Relaxed crystal structures

Cu3Ta7O19 (P63/mcm), relaxed in r2SCAN+U:
{"group": "P6_3/mcm", "cell": {"a": 6.149, "c": 20.19}, "sites": [["Cu", "6f", 0.5, 0, 0], ["Ta", "2b", 0, 0, 0], ["Ta", "12k", 0.3672, 0, 0.156], ["O", "6g", 0.3917, 0, 0.25], ["O", "8h", "1/3", "2/3", 0.1312], ["O", "12k", 0.2637, 0, 0.0579], ["O", "12k", 0.2668, 0, 0.6645]]}

CsCuO2 (Cmcm), relaxed in r2SCAN+U:
{"group": "Cmcm", "cell": {"a": 5.308, "b": 12.165, "c": 5.43}, "sites": [["Cs", "4c", 0, 0.6848, 0.25], ["Cu", "4c", 0, -0.0017, 0.25], ["O", "8f", 0, 0.1003, 0.0033]]}

TlCuO2 (Cmcm), relaxed in r2SCAN+U:
{"group": "Cmcm", "cell": {"a": 3.82, "b": 12.989, "c": 5.423}, "sites": [["Tl", "4c", 0, 0.6989, 0.25], ["Cu", "4c", 0, -0.0034, 0.25], ["O", "8f", 0, 0.0948, 0.0072]]}
